Relaxed structures: R-3 CaMgC2O6(10-11) on P63/mmc CuAlO2(11-20)

2 cells of CaMgC2O6(10-11) on 1 of CuAlO2(11-20), with [1-210] along [1-100]; the film is strained by +3.8% and +2.3% in the plane and −1.1% along its normal. The learned potential PET-MAD placed the film on the substrate, for up to three pairs of terminations. DFT then relaxed up to 6 Å on each side of the interface, with the rest of the substrate held and the rest of the film rigid, and the same atoms of each slab alone.

The interface (26 Al, 20 C, 10 Ca, 26 Cu, 10 Mg and 112 O atoms), relaxed in r2SCAN+rVV10:
204
Lattice="4.9078 0 0 0 11.297 0 0 0 51.84" pbc="T T F"
O 3.458 0.955 6.616
O 3.457 4.684 6.621
O 1.452 6.603 6.618
O 1.451 10.332 6.623
Cu 3.478 2.82 6.687
Cu 1.434 8.467 6.689
Al 0 5.644 6.874
Al 0.001 11.294 6.875
Al 2.454 5.647 7.954
Al 2.454 11.295 7.953
O 0.875 0.986 8.107
O 0.873 4.658 8.11
O 4.035 6.635 8.107
O 4.035 10.308 8.108
Cu 0.852 2.822 8.158
Cu 4.055 8.471 8.158
O 3.286 0.959 9.486
Cu 3.289 2.823 9.496
O 3.285 4.687 9.487
O 1.622 6.607 9.486
Cu 1.621 8.473 9.496
O 1.622 10.338 9.486
Al 4.907 -0.001 9.551
Al 4.907 5.649 9.552
Al 2.454 0 10.902
O 0.822 0.966 10.934
Cu 0.823 2.824 10.934
O 0.821 4.681 10.935
Al 2.454 5.649 10.902
O 4.088 6.616 10.935
Cu 4.088 8.473 10.934
O 4.087 10.33 10.935
Al 0 0 12.345
O 3.272 0.963 12.345
Cu 3.272 2.824 12.345
O 3.272 4.686 12.345
Al 0 5.649 12.345
O 1.636 6.611 12.345
Cu 1.636 8.473 12.345
O 1.636 10.334 12.345
Al 2.454 0 13.761
O 0.818 0.963 13.761
Cu 0.818 2.824 13.761
O 0.818 4.686 13.761
Al 2.454 5.649 13.761
O 4.09 6.611 13.761
Cu 4.09 8.473 13.761
O 4.09 10.334 13.761
Al 0 0 15.178
O 3.272 0.963 15.178
Cu 3.272 2.824 15.178
O 3.272 4.686 15.178
Al 0 5.649 15.178
O 1.636 6.611 15.178
Cu 1.636 8.473 15.178
O 1.636 10.334 15.178
Al 2.454 0 16.595
O 0.818 0.963 16.595
Cu 0.818 2.824 16.595
O 0.818 4.686 16.595
Al 2.454 5.649 16.595
O 4.09 6.611 16.595
Cu 4.09 8.473 16.595
O 4.09 10.334 16.595
Al 0 0 18.012
O 3.272 0.963 18.012
Cu 3.272 2.824 18.012
O 3.272 4.686 18.012
Al 0 5.649 18.012
O 1.636 6.611 18.012
Cu 1.636 8.473 18.012
O 1.636 10.334 18.012
Al 2.456 0.004 19.435
O 0.822 0.97 19.422
Cu 0.819 2.828 19.408
O 0.816 4.686 19.426
O 4.084 6.618 19.42
Cu 4.087 8.476 19.426
O 4.091 10.333 19.433
Al 2.45 5.654 19.452
Al 0.005 0.004 20.822
O 3.287 0.968 20.846
Cu 3.288 2.835 20.846
Al 4.899 5.663 20.808
O 3.277 4.697 20.873
O 1.617 6.616 20.863
Cu 1.625 8.48 20.886
O 1.638 10.35 20.861
O 0.871 1.02 22.227
Cu 0.858 2.85 22.162
O 0.853 4.677 22.237
O 4.029 6.658 22.242
Cu 4.082 8.51 22.224
O 4.089 10.362 22.3
Al 2.465 11.295 22.313
Al 2.44 5.676 22.393
Al 4.895 5.669 23.482
Al 0.048 0.146 23.563
Cu 3.388 2.866 23.601
Cu 1.46 8.47 23.641
O 3.343 0.988 23.659
O 3.44 4.714 23.742
O 1.45 6.6 23.715
O 1.512 10.36 23.688
O 0.461 0.751 25.336
Ca 2.597 11.148 25.579
O 3.683 9.085 25.772
O 1.645 8.228 26.182
C 0.08 1.572 26.291
O 3.746 1.813 26.431
C 2.884 8.286 26.428
O 0.97 2.007 27.096
Mg 2.662 3.251 27.439
O 4.281 4.441 27.372
O 3.439 7.633 27.396
Mg 0.172 8.907 27.361
O 1.558 10.529 27.575
O 1.461 4.727 28.137
O 3.736 10.594 28.127
C 0.169 4.735 28.309
C 2.494 10.618 28.458
O 0.821 8.113 29.136
O 3.183 2.328 29.178
Ca 0.212 0.904 29.319
Ca 2.678 6.503 29.265
O 4.617 5.082 29.48
O 2.131 10.83 29.661
C 2.682 2.664 30.319
C 0.267 8.36 30.275
O 3.893 8.388 30.389
O 1.405 2.704 30.456
O 3.474 2.901 31.305
Mg 0.221 4.24 31.317
O 1.878 5.579 31.331
O 1.02 8.549 31.305
Mg 2.675 9.889 31.317
O 4.332 11.227 31.331
O 1.488 0.149 32.176
O 3.942 5.798 32.176
C 0.207 0.156 32.338
C 2.661 5.805 32.338
O 0.755 3.481 33.131
O 3.209 9.13 33.131
Ca 2.669 1.965 33.306
Ca 0.215 7.613 33.306
O 4.586 0.451 33.481
O 2.132 6.1 33.481
C 0.235 3.776 34.278
C 2.689 9.425 34.278
O 3.859 3.783 34.427
O 1.405 9.432 34.427
O 1.878 1.029 35.308
O 1.02 3.999 35.282
Mg 2.675 5.339 35.294
O 4.332 6.677 35.308
O 3.474 9.648 35.282
Mg 0.221 10.987 35.294
O 3.942 1.248 36.153
O 1.488 6.896 36.153
C 2.661 1.254 36.315
C 0.207 6.903 36.315
O 3.209 4.579 37.108
O 0.755 10.228 37.108
Ca 0.215 3.063 37.282
Ca 2.669 8.712 37.282
O 2.132 1.55 37.458
O 4.586 7.198 37.458
C 2.689 4.875 38.255
C 0.235 10.523 38.255
O 1.405 4.881 38.404
O 3.859 10.53 38.404
Mg 2.675 0.788 39.271
O 4.332 2.127 39.285
O 3.474 5.097 39.259
Mg 0.221 6.437 39.271
O 1.878 7.776 39.285
O 1.02 10.746 39.259
O 3.943 7.975 40.128
O 1.465 2.276 40.189
C 0.189 2.31 40.311
C 2.668 8.022 40.264
O 3.228 11.194 40.948
O 0.729 5.591 41.087
Ca 2.672 4.162 41.346
Ca 0.211 9.759 41.283
O 2.161 8.38 41.399
O 4.558 2.562 41.457
C 2.859 0.081 42.149
C 0.271 5.948 42.255
O 3.887 5.969 42.423
O 1.62 0.045 42.499
O 3.78 0.186 43.044
Mg 2.667 7.445 43.112
O 1.981 2.98 43.209
O 1.069 6.233 43.188
Mg 0.322 1.784 43.261
O 4.333 8.701 43.472
C 2.568 2.363 44.196
O 1.547 8.792 44.215
C 0.292 9.114 44.334
O 3.791 2.493 44.45
O 1.8 1.532 44.85
Ca 2.645 10.714 44.887
O 4.875 9.927 45.263

The strained slab of R-3 CaMgC2O6(10-11) alone (20 C, 10 Ca, 10 Mg and 60 O atoms), relaxed in r2SCAN+rVV10:
100
Lattice="4.9078 0 0 0 11.297 0 0 0 33.6" pbc="T T F"
O 0.469 0.733 6.865
Ca 2.721 11.255 7.203
O 3.548 9.136 7.266
O 1.558 8.159 7.65
C 0.142 1.558 7.785
O 3.795 1.881 7.9
C 2.784 8.296 7.912
O 1.01 1.985 8.644
Mg 0.122 8.89 8.83
O 4.275 4.449 8.903
O 3.369 7.675 8.89
Mg 2.671 3.241 8.98
O 1.577 10.483 9.041
O 3.735 10.646 9.603
O 1.459 4.728 9.661
C 0.168 4.74 9.832
C 2.491 10.61 9.942
O 0.795 8.125 10.639
O 3.179 2.307 10.694
Ca 0.222 0.926 10.827
Ca 2.668 6.519 10.771
O 4.618 5.099 11.001
O 2.117 10.804 11.142
C 2.678 2.663 11.83
C 0.253 8.376 11.782
O 3.879 8.406 11.902
O 1.401 2.711 11.967
O 3.468 2.913 12.811
Mg 0.214 4.252 12.823
O 1.871 5.591 12.837
O 1.014 8.561 12.811
Mg 2.668 9.901 12.823
O 4.325 11.239 12.837
O 1.481 0.161 13.681
O 3.935 5.81 13.681
C 0.201 0.168 13.844
C 2.655 5.816 13.844
O 0.749 3.493 14.637
O 3.203 9.141 14.637
Ca 2.663 1.977 14.811
Ca 0.209 7.625 14.811
O 4.58 0.463 14.986
O 2.126 6.112 14.986
C 0.229 3.788 15.783
C 2.683 9.437 15.783
O 3.852 3.795 15.933
O 1.398 9.444 15.933
O 1.871 1.04 16.814
O 1.014 4.011 16.788
Mg 2.668 5.351 16.8
O 4.325 6.689 16.814
O 3.468 9.659 16.788
Mg 0.214 10.999 16.8
O 3.935 1.259 17.658
O 1.481 6.908 17.658
C 2.655 1.266 17.821
C 0.201 6.915 17.821
O 3.203 4.591 18.614
O 0.749 10.24 18.614
Ca 0.209 3.075 18.788
Ca 2.663 8.723 18.788
O 2.126 1.561 18.963
O 4.58 7.21 18.963
C 2.683 4.886 19.76
C 0.229 10.535 19.76
O 1.398 4.893 19.91
O 3.852 10.542 19.91
Mg 2.668 0.8 20.777
O 4.325 2.139 20.791
O 3.468 5.109 20.765
Mg 0.214 6.449 20.777
O 1.871 7.787 20.791
O 1.014 10.758 20.765
O 3.936 7.987 21.633
O 1.458 2.288 21.694
C 0.182 2.322 21.816
C 2.661 8.034 21.77
O 3.221 11.205 22.454
O 0.722 5.603 22.592
Ca 0.204 9.771 22.789
Ca 2.666 4.173 22.852
O 2.154 8.392 22.905
O 4.552 2.574 22.963
C 2.852 0.092 23.655
C 0.264 5.96 23.761
O 3.881 5.981 23.928
O 1.614 0.057 24.004
O 3.774 0.198 24.55
Mg 2.661 7.457 24.617
O 1.974 2.992 24.715
O 1.063 6.244 24.693
Mg 0.316 1.796 24.767
O 4.326 8.713 24.978
C 2.561 2.375 25.701
O 1.54 8.804 25.721
C 0.286 9.126 25.84
O 3.785 2.505 25.956
O 1.794 1.544 26.356
Ca 2.638 10.726 26.393
O 4.868 9.939 26.769
